Relaxed surfaces of Te3Bi4 (R-3m)

Miller indices refer to the conventional cell with roughly a = 4.5 Å, c = 42.3 Å. A slab's termination, or an adsorbate's site, needn't be the most stable one. Unless it was free, the lattice is the bulk crystal's, which may come from another functional.

A (0001) slab (4 Bi and 3 Te atoms), relaxed in r2SCAN+D4 with the first 3 atoms held:
7
Lattice="4.4529 0 0 -2.2265 3.8564 0 0 0 26.1094" pbc="T T F"
Te 2.226 1.285 10.929
Bi 0 0 12.93
Te 0 2.571 14.628
Te 0 0 7.224
Bi 0 2.571 8.893
Bi 2.226 1.285 17.249
Bi 0 0 18.89

A (10-17) slab (16 Bi and 12 Te atoms), relaxed in r2SCAN+D4:
28
Lattice="4.4529 0 0 -2.2265 16.8582 0 0 0 24.6426" pbc="T T F"
Te 2.226 3.866 7.172
Bi 0 5.812 7.425
Te 2.226 8.435 7.4
Bi 0 10.843 7.43
Te 2.226 12.886 7.617
Bi 0 0.962 7.741
Bi 0 15.736 7.873
Bi 2.226 8.205 10.311
Te 0 6.066 10.398
Te 0 10.601 10.547
Bi 0 1.219 10.741
Bi 2.226 12.963 10.744
Bi 2.226 3.281 10.786
Te 0 15.108 10.796
Te 2.226 8.317 13.846
Bi 2.226 3.286 13.857
Bi 0 5.348 13.902
Bi 0 10.461 13.898
Te 2.226 12.824 14.096
Te 0 0.5 14.245
Bi 0 15.22 14.332
Bi 2.226 7.689 16.769
Bi 0 5.604 16.901
Te 0 10.539 17.025
Bi 0 0.755 17.218
Bi 2.226 12.582 17.213
Te 0 14.989 17.242
Te 2.226 2.7 17.471

A (1 1 -2 21) slab (56 Bi and 42 Te atoms), relaxed in r2SCAN+D4:
98
Lattice="15.4254 0 0 -1.2855 21.1218 0 0 0 25.0313" pbc="T T F"
Te 8.848 17.807 7.384
Bi 7.871 20.499 7.503
Te 3.811 11.843 7.563
Te 11.535 11.833 7.561
Bi 14.403 4.709 7.788
Bi 6.626 4.877 7.804
Bi 0.256 19.866 7.97
Bi 1.052 6.582 8.746
Te 5.076 16.024 8.838
Te 12.86 16.108 8.812
Bi 11.33 18.853 8.822
Te 11.389 0.586 8.867
Bi 2.489 4.004 8.877
Te -0.068 10.274 8.937
Te 7.657 10.266 8.892
Bi 10.32 4.1 8.972
Bi 8.765 6.707 8.972
Bi 6.161 12.902 8.953
Bi 13.874 12.924 8.964
Te 3.619 0.491 9.131
Bi 3.92 18.935 9.077
Bi 6.626 2.517 9.797
Bi -0.082 17.458 10.017
Bi 14.223 2.573 10.137
Bi 10.22 11.306 10.054
Bi 2.476 11.365 10.061
Bi 4.95 5.115 10.207
Bi 12.777 5.267 10.247
Bi 7.549 17.139 10.24
Te 6.409 20.085 10.213
Te 13.937 20.166 10.221
Te 1.219 14.435 10.404
Te 8.996 14.382 10.378
Te 3.81 8.571 10.477
Te 11.544 8.575 10.509
Bi 8.967 3.4 11.541
Te 10.232 18.424 11.53
Bi 1.281 3.454 11.642
Te 2.592 18.395 11.587
Te 5.166 12.636 11.697
Te 12.863 12.669 11.693
Bi 3.816 15.591 11.707
Bi 11.534 15.664 11.69
Te 7.789 6.844 11.755
Te 0.074 6.891 11.846
Bi 6.356 9.571 11.754
Bi 14.093 9.608 11.797
Bi 10.296 0.654 11.915
Bi 2.544 0.653 11.986
Bi 5.169 1.927 13.045
Bi 12.842 1.926 13.117
Bi 7.76 14.094 13.234
Te 6.353 16.811 13.186
Bi 10.318 8.038 13.341
Bi 2.611 8.11 13.324
Te 8.99 11.032 13.338
Te 1.262 11.065 13.334
Bi 0.071 14.13 13.277
Te 14.064 16.857 13.276
Te 3.835 5.306 13.444
Bi 5.146 20.248 13.389
Te 11.62 5.278 13.502
Bi 12.886 20.301 13.49
Te 10.308 15.126 14.523
Te 5.209 9.266 14.628
Te 2.617 15.13 14.555
Te 12.857 9.32 14.654
Te 7.916 3.536 14.811
Te 0.018 3.616 14.818
Bi 14.304 6.562 14.791
Bi 9.076 18.434 14.784
Bi 1.477 18.586 14.824
Bi 8.915 0.007 14.894
Bi 6.51 6.243 15.014
Bi 3.951 12.336 14.971
Bi 11.632 12.395 14.978
Bi 1.087 0.063 15.234
Te 4.094 2.089 15.9
Bi 2.507 4.766 15.954
Bi 0.266 10.8 16.079
Bi 7.979 10.778 16.068
Te 6.496 13.427 16.095
Te 14.196 13.435 16.14
Bi 13.088 16.995 16.06
Bi 11.533 19.601 16.059
Te 11.749 1.994 16.164
Bi 10.523 4.849 16.209
Te 8.992 7.594 16.219
Te 1.351 7.678 16.193
Bi 3.939 19.698 16.154
Bi 5.376 17.12 16.286
Bi 6.171 3.836 17.061
Bi -0.199 18.824 17.227
Bi 7.45 18.993 17.243
Bi 13.982 3.203 17.529
Te 2.616 11.859 17.469
Te 10.318 11.869 17.47
Te 13.005 5.895 17.647

A (10-11) slab (16 Bi and 12 Te atoms), relaxed in r2SCAN+D4:
28
Lattice="4.4529 0 0 -2.2265 14.3137 0 0 0 30.439" pbc="T T F"
Te 2.226 10.171 7.222
Bi -0.001 11.816 8.239
Te 0 0.008 9.305
Bi 0 5.602 9.268
Bi 2.226 7.521 10.077
Bi 2.226 2.018 10.42
Te -0.001 10.743 11.008
Te 0 3.822 11.675
Bi 2.226 12.713 11.875
Bi 2.227 6.454 12.929
Te 2.226 0.473 13.068
Bi 0 8.31 13.842
Bi 0 2.407 14.658
Te 2.226 11.191 14.758
Te 2.227 4.162 15.681
Bi 0 12.946 15.781
Bi 0 7.043 16.597
Te 0 0.566 17.371
Bi 2.226 8.899 17.509
Bi 2.227 2.639 18.564
Te 0 11.531 18.764
Te 0.001 4.61 19.431
Bi 2.227 13.334 20.019
Bi 2.227 7.831 20.362
Te 2.227 1.031 21.134
Bi 0 9.75 21.171
Bi 0.001 3.537 22.2
Te 2.227 5.182 23.217

A (10-11) slab (24 Bi and 18 Te atoms), relaxed in r2SCAN+D4:
42
Lattice="4.4529 0 0 -2.2265 14.3137 0 0 0 38.1205" pbc="T T F"
Te 2.227 10.196 7.113
Bi 0.001 11.807 8.172
Bi 0.004 5.821 9.094
Te 2.228 14.29 9.211
Bi 2.231 7.66 10.057
Bi 2.229 1.935 10.36
Te 0 10.734 10.958
Te 0.002 3.919 11.422
Bi 2.227 12.689 11.85
Bi 2.229 6.482 12.875
Te 2.228 0.528 12.958
Bi 0.002 8.296 13.906
Bi 0.002 2.58 14.43
Te 2.228 11.186 14.719
Te 2.229 4.25 15.565
Bi 0.002 12.892 15.89
Bi 0.002 6.943 16.633
Te 0 0.756 17.055
Bi 2.228 8.718 17.709
Bi 2.227 2.692 18.391
Te 0 11.543 18.577
Te 0 4.502 19.544
Bi 2.226 13.353 19.729
Bi 2.225 7.328 20.412
Te 2.227 0.975 21.066
Bi -0.002 9.103 21.488
Bi -0.002 3.153 22.231
Te 2.224 11.795 22.555
Te 2.225 4.86 23.402
Bi -0.002 13.466 23.691
Bi -0.002 7.749 24.215
Te -0.001 1.203 25.163
Bi 2.224 9.563 25.246
Bi 2.226 3.357 26.27
Te -0.002 12.126 26.699
Te 0 5.311 27.162
Bi 2.224 14.11 27.761
Bi 2.222 8.385 28.063
Te 2.225 1.756 28.909
Bi -0.004 10.224 29.027
Bi -0.001 4.238 29.949
Te 2.226 5.85 31.008

A (10-14) slab (32 Bi and 24 Te atoms), relaxed in r2SCAN+D4:
56
Lattice="8.9059 0 0 0 15.1548 0 0 0 28.9705" pbc="T T F"
Te 0 14.912 7.208
Bi 2.083 1.927 7.736
Bi 6.822 1.927 7.736
Te 0 3.95 8.077
Te 4.453 4.035 8.359
Bi 2.209 6.861 9.14
Bi 6.697 6.861 9.14
Bi 0 8.928 9.544
Bi 4.453 8.859 9.547
Te 2.245 11.879 9.543
Te 6.661 11.879 9.543
Bi 0 13.802 10.013
Bi 4.453 13.718 10.173
Te 2.201 1.193 10.738
Te 6.705 1.193 10.738
Bi 4.453 3.472 11.212
Bi 0 3.476 11.346
Te 2.227 5.597 11.857
Te 6.679 5.597 11.857
Bi 0 8.523 12.531
Bi 4.453 8.483 12.569
Bi 2.238 10.525 12.993
Bi 6.668 10.525 12.993
Te 4.453 13.433 13.172
Te 0 13.471 13.295
Bi 2.193 0.297 13.78
Bi 6.713 0.297 13.78
Te 0 2.636 14.292
Te 4.453 2.598 14.678
Bi 2.26 4.937 15.19
Bi 6.646 4.937 15.19
Te 4.453 6.917 15.676
Te 0 6.955 15.798
Bi 2.215 9.863 15.978
Bi 6.691 9.863 15.978
Bi 0 11.905 16.401
Bi 4.453 11.865 16.44
Te 2.226 14.791 17.113
Te 6.68 14.791 17.113
Bi 4.453 1.757 17.625
Bi 0 1.762 17.758
Te 2.252 4.04 18.233
Te 6.654 4.04 18.233
Bi 0 6.67 18.797
Bi 4.453 6.586 18.958
Te 2.208 8.509 19.428
Te 6.698 8.509 19.428
Bi 0 11.53 19.423
Bi 4.453 11.46 19.427
Bi 2.244 13.528 19.831
Bi 6.662 13.528 19.831
Te 0 1.199 20.612
Te 4.453 1.284 20.894
Bi 2.369 3.307 21.235
Bi 6.536 3.307 21.235
Te 4.453 5.476 21.762

A (2 0 -2 11) slab (48 Bi and 36 Te atoms), relaxed in r2SCAN+D4:
84
Lattice="8.9059 0 0 -2.2265 31.8255 0 0 0 24.8245" pbc="T T F"
Te 6.652 31.515 7.248
Bi 6.783 1.973 7.496
Bi 2.16 1.971 7.573
Te 0.024 3.971 7.759
Te 4.423 4.087 7.865
Bi 6.683 6.947 8.398
Bi 2.215 6.971 8.521
Bi -0.004 9.039 8.551
Bi 4.449 9.013 8.564
Te 2.226 12.073 8.731
Te 6.678 12.072 8.743
Bi -0.001 14.046 8.967
Bi 4.453 14.046 8.967
Te 2.226 16.484 9.199
Te 6.679 16.487 9.202
Bi -0.001 18.841 9.293
Bi 4.452 18.842 9.305
Te 6.679 20.918 9.448
Te 2.225 20.919 9.451
Bi -0.004 23.873 9.735
Bi 4.452 23.871 9.736
Bi 2.225 25.895 9.918
Bi 6.676 25.899 9.911
Te 0.03 28.88 9.879
Te 4.402 28.883 9.904
Bi 6.671 30.847 10.081
Bi 2.212 30.81 10.177
Te 2.213 1.579 10.615
Te 6.692 1.597 10.567
Bi 4.461 3.839 10.881
Bi 0.005 3.825 11.038
Te 6.685 6.003 11.198
Te 2.223 6.022 11.392
Bi 0.005 8.92 11.603
Bi 4.45 8.91 11.618
Bi 2.229 11.014 11.82
Bi 6.678 11.003 11.833
Te 0 13.906 12.118
Te 4.455 13.906 12.119
Bi 2.227 16.076 12.252
Bi 6.68 16.083 12.253
Te 0 18.482 12.409
Te 4.453 18.484 12.415
Bi 2.226 20.889 12.572
Bi 6.679 20.883 12.572
Te -0.002 23.06 12.705
Te 4.453 23.06 12.706
Bi 2.223 25.952 13.005
Bi 6.681 25.962 12.992
Bi 4.448 28.046 13.222
Bi 0.003 28.055 13.207
Te 2.23 30.944 13.433
Te 6.673 30.962 13.627
Bi 6.675 1.315 13.787
Bi 2.218 1.301 13.943
Te 4.466 3.561 14.21
Te -0.012 3.543 14.258
Bi 2.241 6.155 14.648
Bi 6.688 6.119 14.743
Te 0.051 8.083 14.92
Te 4.423 8.086 14.946
Bi 2.228 11.071 14.906
Bi 6.683 11.067 14.913
Bi 0.001 13.095 15.089
Bi 4.457 13.093 15.09
Te 2.228 16.046 15.374
Te 6.679 16.048 15.377
Bi 0.001 18.123 15.52
Bi 4.454 18.124 15.531
Te 2.227 20.481 15.625
Te 6.68 20.478 15.622
Bi 0 22.92 15.857
Bi 4.454 22.92 15.857
Te 2.227 24.893 16.094
Te 6.68 24.894 16.081
Bi 4.457 27.927 16.274
Bi 0.004 27.953 16.261
Bi 2.238 29.994 16.304
Bi 6.676 30.019 16.426
Te 2.256 1.053 16.96
Te 6.655 1.169 17.065
Bi -0.104 3.167 17.328
Bi 4.519 3.169 17.252
Te 6.707 5.451 17.577

A (2 0 -2 11) slab (48 Bi and 36 Te atoms), relaxed in r2SCAN+D4:
84
Lattice="8.9059 0 0 -2.2265 31.8255 0 0 0 24.8245" pbc="T T F"
Te 6.653 31.496 7.274
Bi 6.799 1.978 7.497
Bi 2.145 1.97 7.572
Te 0.031 3.978 7.746
Te 4.424 4.073 7.85
Bi 6.684 6.96 8.38
Bi 2.214 6.999 8.493
Bi 4.451 9.029 8.541
Bi -0.005 9.055 8.534
Te 2.226 12.089 8.649
Te 6.679 12.087 8.66
Bi -0.002 14.045 8.899
Bi 4.454 14.044 8.904
Te 2.226 16.498 9.19
Te 6.679 16.5 9.191
Bi 0 18.834 9.312
Bi 4.452 18.835 9.31
Te 2.226 20.919 9.463
Te 6.679 20.918 9.462
Bi -0.004 23.864 9.769
Bi 4.453 23.864 9.773
Bi 2.224 25.893 9.949
Bi 6.678 25.9 9.935
Te 0.031 28.88 9.925
Te 4.404 28.882 9.95
Bi 6.674 30.858 10.113
Bi 2.213 30.802 10.244
Te 2.21 1.58 10.629
Te 6.695 1.599 10.58
Bi 4.465 3.843 10.869
Bi 0.008 3.84 11.035
Te 6.684 6.011 11.175
Te 2.226 6.032 11.368
Bi 0.004 8.944 11.589
Bi 4.453 8.937 11.598
Bi 2.23 11.036 11.794
Bi 6.679 11.031 11.814
Te -0.001 13.9 12.081
Te 4.456 13.899 12.084
Bi 2.227 16.065 12.237
Bi 6.68 16.07 12.237
Te 0.001 18.482 12.412
Te 4.452 18.483 12.412
Bi 2.226 20.9 12.587
Bi 6.679 20.895 12.588
Te -0.003 23.066 12.74
Te 4.454 23.066 12.743
Bi 2.223 25.929 13.03
Bi 6.679 25.935 13.011
Bi 0 28.029 13.226
Bi 4.449 28.022 13.236
Te 2.227 30.933 13.457
Te 6.675 30.955 13.65
Bi 6.671 1.3 13.789
Bi 2.215 1.297 13.956
Te -0.016 3.541 14.244
Te 4.469 3.56 14.196
Bi 2.24 6.164 14.581
Bi 6.685 6.108 14.711
Te 0.049 8.084 14.875
Te 4.422 8.086 14.899
Bi 2.229 11.072 14.875
Bi 6.681 11.066 14.889
Bi 0 13.102 15.051
Bi 4.457 13.102 15.055
Te 2.227 16.046 15.362
Te 6.68 16.048 15.363
Bi 0.001 18.131 15.514
Bi 4.453 18.132 15.513
Te 2.227 20.468 15.634
Te 6.68 20.466 15.634
Bi -0.001 22.922 15.92
Bi 4.455 22.92 15.925
Te 2.227 24.877 16.176
Te 6.68 24.879 16.164
Bi 0.002 27.937 16.284
Bi 4.458 27.911 16.291
Bi 2.239 29.966 16.331
Bi 6.675 30.006 16.445
Te 2.255 1.067 16.975
Te 6.649 1.162 17.078
Bi -0.12 3.162 17.328
Bi 4.534 3.17 17.253
Te 6.706 5.47 17.55

A (21-37) slab (32 Bi and 24 Te atoms), relaxed in r2SCAN+D4:
56
Lattice="11.7814 0 0 -5.8907 14.656 0 0 0 24.5581" pbc="T T F"
Te 5.844 9.481 7.198
Te 10.146 2.28 7.334
Bi 7.617 0.79 7.397
Te -0.786 13.131 7.387
Bi -3.597 11.273 7.512
Bi 0.924 4.938 7.578
Bi 3.152 6.973 7.557
Te 1.722 9.511 8.523
Bi 3.494 0.713 8.614
Bi 4.132 11.213 8.745
Te 5.87 2.642 8.788
Te -5.015 13.481 8.792
Bi 8.46 5.141 8.946
Bi -0.892 6.976 8.866
Te 1.699 3.188 9.952
Bi -0.029 11.884 9.955
Te 2.494 14.043 10.035
Bi 10.929 1.555 10.053
Bi 4.225 5.812 10.127
Bi 6.81 7.427 10.142
Te -2.558 10.177 10.086
Te 9.169 3.622 11.446
Te 5.034 10.495 11.517
Te -1.682 14.283 11.454
Bi 6.787 1.609 11.631
Bi 0.048 6.123 11.612
Bi 2.548 7.857 11.626
Bi -4.255 12.308 11.602
Bi 7.551 6.461 12.932
Bi -1.731 8.195 12.946
Bi 3.312 12.708 12.927
Bi 2.572 2.009 12.956
Te 5.064 3.822 13.041
Te -0.001 0.035 13.104
Te 0.929 10.695 13.112
Bi 3.289 6.891 14.416
Bi 5.873 8.506 14.431
Te 7.604 0.275 14.523
Te 0.875 4.141 14.472
Bi -0.83 12.762 14.505
Bi 10.128 2.433 14.603
Te -3.382 11.13 14.606
Bi 1.638 9.177 15.612
Bi -0.791 7.341 15.692
Te 3.332 0.837 15.766
Bi 5.967 3.105 15.814
Te 4.228 11.676 15.77
Bi -5.177 13.604 15.944
Te 8.376 4.807 16.035
Bi 1.914 3.045 17.046
Bi 6.947 7.345 17.001
Bi -2.607 9.38 16.98
Te 10.884 1.187 17.171
Te -0.048 12.038 17.224
Bi 2.481 13.528 17.161
Te 4.254 4.836 17.361

A (2 1 -3 16) slab (64 Bi and 48 Te atoms), relaxed in r2SCAN+D4:
112
Lattice="17.0045 0 0 -6.9965 22.5 0 0 0 24.6974" pbc="T T F"
Te 9.859 22.255 7.415
Te 4.233 0.262 7.527
Te 0.691 11.606 7.542
Bi 9.639 1.387 7.828
Bi 6.171 12.759 7.838
Bi 14.301 1.698 8.002
Bi 1.852 1.931 8.042
Te 8.329 14.822 8.063
Te 11.792 3.531 8.176
Bi 10.731 13.073 8.225
Bi 7.073 2.913 8.304
Bi -1.469 13.457 8.256
Te -0.913 3.951 8.478
Bi 3.484 14.125 8.469
Te 3.679 4.682 8.618
Te -4.395 15.273 8.58
Te 0.197 15.848 8.768
Bi 8.704 5.368 8.988
Bi 1.467 6.597 9.045
Bi 13.485 5.985 9.208
Bi 5.131 16.573 9.166
Bi 10.19 17.342 9.344
Bi 6.363 7.203 9.475
Te 11.389 7.936 9.482
Bi -2.066 17.739 9.594
Bi 2.855 18.429 9.624
Te 7.816 19.097 9.608
Te -1.353 8.391 9.87
Te 3.146 8.852 9.952
Te -4.832 19.467 9.975
Bi 13.169 10.312 10.051
Te -0.3 20.096 10.096
Bi 8.22 9.54 10.153
Bi 4.686 20.769 10.225
Bi 9.604 21.352 10.212
Bi 0.813 10.73 10.306
Bi -2.554 22.112 10.321
Bi 9.401 0.234 10.59
Bi 5.948 11.509 10.564
Te 14.251 0.823 10.814
Te 1.749 1.414 11.007
Te 10.823 12.147 10.98
Te 6.238 1.984 11.081
Te -1.746 12.652 11.111
Te 2.791 13.118 11.255
Bi 11.131 2.572 11.528
Bi -0.914 3.205 11.497
Bi 3.798 3.86 11.515
Bi 7.627 13.802 11.631
Bi -4.367 14.5 11.726
Bi 8.794 4.502 11.931
Bi 0.422 14.938 11.868
Te 13.647 5.083 12.144
Te 1.095 5.681 12.1
Bi 5.242 15.648 12.098
Te 5.659 6.257 12.329
Te 10.18 16.293 12.368
Bi 10.597 6.903 12.6
Te -2.261 16.869 12.597
Te 2.192 17.467 12.553
Bi -1.588 7.612 12.829
Bi 7.044 18.049 12.766
Bi 3.201 8.05 12.971
Bi 8.211 8.749 13.066
Bi -4.964 18.691 13.182
Bi -0.252 19.345 13.201
Bi 4.707 19.978 13.169
Te 13.047 9.433 13.443
Te 0.579 9.898 13.586
Te 9.601 20.566 13.617
Te 5.015 10.403 13.717
Te -2.916 21.137 13.691
Te 1.587 21.728 13.883
Bi 9.89 11.042 14.133
Bi 6.437 22.317 14.108
Bi 1.388 0.438 14.376
Bi -1.979 11.821 14.391
Bi 6.234 1.198 14.485
Bi 11.153 1.781 14.473
Bi 7.619 13.01 14.544
Te 16.138 2.455 14.601
Bi 2.669 12.239 14.647
Te 3.666 3.084 14.722
Te 12.692 13.698 14.745
Te 0.187 14.159 14.827
Te 8.022 3.454 15.089
Bi 12.984 4.121 15.074
Bi 0.899 4.812 15.103
Te 4.45 14.615 15.215
Bi 9.476 15.347 15.222
Bi 5.648 5.208 15.353
Bi 10.708 5.978 15.532
Bi 2.353 16.565 15.489
Bi -2.633 15.953 15.653
Bi 7.135 17.182 15.709
Te -1.363 6.702 15.929
Te 3.229 7.277 16.118
Te -4.845 17.869 16.079
Bi 12.355 8.425 16.228
Te -0.253 18.6 16.22
Bi 0.303 9.093 16.442
Bi 8.765 19.637 16.393
Bi 5.108 9.477 16.473
Te 4.047 19.02 16.521
Te 7.509 7.728 16.635
Bi -3.018 20.619 16.655
Bi 1.538 20.853 16.696
Bi 9.667 9.791 16.86
Bi 6.199 21.163 16.869
Te -1.857 10.945 17.155
Te -5.399 22.288 17.17
Te 5.979 0.295 17.282

A (2 1 -3 16) slab (64 Bi and 48 Te atoms), relaxed in r2SCAN+D4:
112
Lattice="17.0045 0 0 -6.9965 22.5 0 0 0 24.6974" pbc="T T F"
Te 9.865 22.317 7.415
Te 4.239 0.303 7.526
Te 0.728 11.582 7.57
Bi 9.701 1.511 7.865
Bi 6.191 12.761 7.859
Bi 14.369 1.762 8.014
Bi 1.875 1.986 8.058
Te 11.851 3.631 8.113
Te 8.323 14.887 8.094
Bi 10.664 13.099 8.164
Bi -1.438 13.475 8.211
Bi 7.071 2.934 8.333
Bi 3.515 14.152 8.399
Te -0.861 4.007 8.537
Te -4.397 15.254 8.504
Te 3.706 4.695 8.645
Te 0.207 15.883 8.696
Bi 8.695 5.384 9.015
Bi 1.497 6.619 9.129
Bi 5.148 16.604 9.124
Bi 13.533 6.016 9.274
Bi 10.191 17.347 9.339
Bi 6.354 7.218 9.47
Te 11.392 7.956 9.528
Bi -2.093 17.743 9.512
Bi 2.856 18.462 9.54
Te 7.835 19.112 9.586
Te -1.334 8.362 9.952
Te 3.188 8.877 10.038
Te -4.813 19.516 9.986
Te -0.319 20.093 10.048
Bi 8.214 9.541 10.157
Bi 13.165 10.266 10.151
Bi 4.702 20.785 10.21
Bi 9.617 21.383 10.218
Bi 0.872 10.787 10.338
Bi -2.582 22.088 10.309
Bi 9.413 0.25 10.586
Bi 5.941 11.511 10.578
Te 14.261 0.849 10.827
Te 10.795 12.145 10.923
Te 1.755 1.421 11.02
Te 6.244 1.968 11.109
Te -1.735 12.705 11.054
Te 2.81 13.167 11.193
Bi 3.83 3.847 11.543
Bi 11.133 2.571 11.562
Bi -0.894 3.214 11.566
Bi 7.635 13.806 11.627
Bi -4.396 14.512 11.648
Bi 0.408 15.009 11.797
Bi 8.778 4.482 11.954
Bi 5.259 15.678 12.053
Te 13.641 5.052 12.237
Te 1.12 5.681 12.178
Te 10.159 16.292 12.335
Te 5.679 6.259 12.363
Te -2.286 16.869 12.52
Te 2.197 17.498 12.461
Bi 10.579 6.872 12.645
Bi 7.061 18.069 12.743
Bi -1.574 7.542 12.901
Bi 3.23 8.039 13.049
Bi 8.204 8.744 13.07
Bi -0.272 19.337 13.132
Bi 4.705 19.979 13.135
Bi -4.996 18.704 13.155
Te 13.029 9.383 13.504
Te 0.569 9.845 13.643
Te 9.594 20.583 13.589
Te -2.921 21.13 13.678
Te 5.043 10.406 13.775
Te 1.578 21.702 13.87
Bi 9.897 11.04 14.119
Bi 6.425 22.3 14.112
Bi 1.416 0.462 14.388
Bi -2.038 11.763 14.36
Bi 6.221 1.167 14.48
Bi 11.136 1.765 14.488
Bi 2.674 12.284 14.546
Bi 7.625 13.009 14.54
Te 16.157 2.458 14.65
Te 3.647 3.034 14.711
Te 12.65 13.674 14.66
Te 0.168 14.189 14.746
Te 8.004 3.438 15.111
Bi 12.983 4.089 15.158
Bi 0.927 4.807 15.186
Te 4.447 14.595 15.17
Bi 9.484 15.333 15.227
Bi 5.648 5.203 15.359
Bi 2.305 16.535 15.423
Bi 10.691 5.947 15.573
Bi -2.663 15.932 15.568
Bi 7.144 17.167 15.682
Te -1.373 6.667 16.002
Te -4.872 17.855 16.052
Te 3.231 7.297 16.194
Te -0.305 18.543 16.161
Bi 12.324 8.398 16.299
Bi 8.767 19.617 16.365
Bi 0.272 9.075 16.486
Bi 5.175 9.452 16.534
Te 7.516 7.663 16.604
Te 3.987 18.92 16.585
Bi -3.041 20.565 16.639
Bi 1.469 20.788 16.684
Bi 9.648 9.79 16.839
Bi 6.138 21.04 16.832
Te -1.894 10.968 17.127
Te -5.405 22.247 17.171
Te 5.974 0.234 17.282

A (2 1 -3 13) slab (32 Bi and 24 Te atoms), relaxed in r2SCAN+D4:
56
Lattice="11.7814 0 0 -2.5246 15.5924 0 0 0 25.0083" pbc="T T F"
Te 2.689 0.639 7.205
Bi -2.325 14.696 7.489
Bi 3.207 6.012 7.923
Te 6.847 12.466 7.936
Bi 1.033 3.94 8.286
Te 10.222 1.172 8.493
Te 1.741 8.688 8.496
Bi 4.16 10.464 8.477
Bi 5.238 14.842 8.885
Te 2.669 12.909 9.067
Bi -0.85 6.138 9.179
Bi 8.466 4.438 9.475
Bi 0.017 10.983 9.731
Te 5.975 1.905 9.829
Te 9.326 9.417 9.773
Bi 3.426 0.375 9.976
Bi 6.819 6.832 10.316
Te -1.613 13.761 10.383
Bi 4.258 5.239 10.615
Bi 7.675 11.703 10.674
Te 1.691 2.668 10.982
Te 5.118 10.013 11.225
Bi 11.09 0.723 11.455
Bi 2.536 7.49 11.786
Te 5.924 14.448 11.757
Bi 0.046 5.749 12.073
Te 9.246 3.216 12.317
Bi 3.35 12.367 12.282
Bi 6.749 1.455 12.726
Te 0.852 10.605 12.691
Bi 10.052 8.072 12.936
Bi 7.563 6.331 13.222
Te 1.65 14.966 13.251
Bi -0.992 13.098 13.553
Te 4.98 3.808 13.783
Te 8.407 11.153 14.026
Bi 2.423 2.119 14.335
Bi 5.841 8.582 14.393
Te 11.711 0.06 14.625
Bi 3.28 6.989 14.692
Bi 6.672 13.447 15.033
Te 0.772 4.404 15.235
Te 4.124 11.916 15.18
Bi 10.082 2.838 15.278
Bi 1.632 9.383 15.534
Bi -0.833 7.683 15.83
Te 7.43 0.912 15.941
Bi 2.336 14.572 16.123
Bi 5.938 3.357 16.531
Te 8.358 5.133 16.512
Te -0.124 12.649 16.516
Bi 9.065 9.881 16.722
Te 3.251 1.355 17.072
Bi 6.891 7.809 17.085
Bi -1.883 14.718 17.52
Te 7.409 13.183 17.803

A (2 1 -3 13) slab (48 Bi and 36 Te atoms), relaxed in r2SCAN+D4:
84
Lattice="11.7814 0 0 -2.5246 15.5924 0 0 0 30.3388" pbc="T T F"
Te 2.624 0.649 7.227
Bi -2.342 14.715 7.409
Te 6.739 12.475 7.763
Bi 3.126 6.026 8.073
Bi 0.997 3.953 8.334
Te 1.685 8.728 8.29
Te 10.171 1.178 8.427
Bi 4.164 10.616 8.357
Bi 5.175 14.896 8.737
Te 2.563 12.974 8.925
Bi -0.881 6.157 9.277
Te 9.221 9.336 9.643
Bi -0.085 10.866 9.57
Bi 8.487 4.352 9.66
Te 5.91 1.846 9.805
Bi 3.349 0.347 10.046
Te -1.678 13.759 10.372
Bi 6.81 6.746 10.481
Bi 7.628 11.699 10.571
Bi 4.223 5.169 10.761
Te 1.639 2.663 11.062
Te 5.048 10.021 11.116
Bi 10.953 0.776 11.396
Te 5.888 14.376 11.688
Bi 2.531 7.484 11.817
Bi 3.273 12.401 12.047
Bi 0.024 5.8 12.141
Te 9.211 3.181 12.368
Te 0.773 10.633 12.387
Bi 6.677 1.405 12.717
Bi 10.057 8.103 13.076
Te 1.673 14.957 13.187
Bi 7.588 6.345 13.389
Bi -0.995 13.034 13.413
Te 8.36 11.273 13.714
Te 5.049 3.717 13.889
Bi 2.57 2.073 14.253
Bi 5.89 8.647 14.406
Te 9.213 15.579 14.472
Bi 3.377 6.94 14.671
Bi 6.708 13.58 14.727
Te 4.155 11.85 14.961
Te 0.894 4.333 15.378
Bi 10.122 2.603 15.611
Bi 1.672 9.243 15.668
Te 7.617 0.604 15.867
Bi -0.841 7.536 15.933
Bi 2.479 14.11 16.086
Te 0 12.466 16.45
Te 8.47 4.91 16.625
Bi 6.044 3.149 16.926
Bi 9.243 9.838 16.95
Te 3.376 1.226 17.152
Bi 6.773 8.08 17.263
Bi -1.628 14.777 17.622
Te 4.276 5.55 17.952
Te 7.62 13.002 17.971
Bi 5.025 10.383 18.198
Bi 1.776 3.782 18.292
Bi 2.518 8.699 18.522
Te 10.942 1.807 18.65
Bi 5.877 15.407 18.943
Te 0.001 6.162 19.223
Te 3.41 13.52 19.277
Bi 0.826 11.014 19.577
Bi 9.203 4.484 19.768
Bi 10.02 9.437 19.857
Te 6.727 2.424 19.967
Bi 4.225 0.244 20.292
Te -0.861 14.337 20.534
Te 7.61 6.847 20.696
Bi 8.344 11.831 20.679
Bi 5.135 5.317 20.769
Bi 5.93 10.026 21.062
Te 2.486 3.208 21.414
Bi -0.126 1.286 21.602
Te 6.659 15.004 21.912
Bi 0.885 5.566 21.982
Te 3.364 7.455 22.049
Bi 4.053 12.23 22.005
Bi 1.923 10.157 22.266
Te 10.091 3.708 22.576
Bi 7.391 1.468 22.93
Te 2.426 15.534 23.112
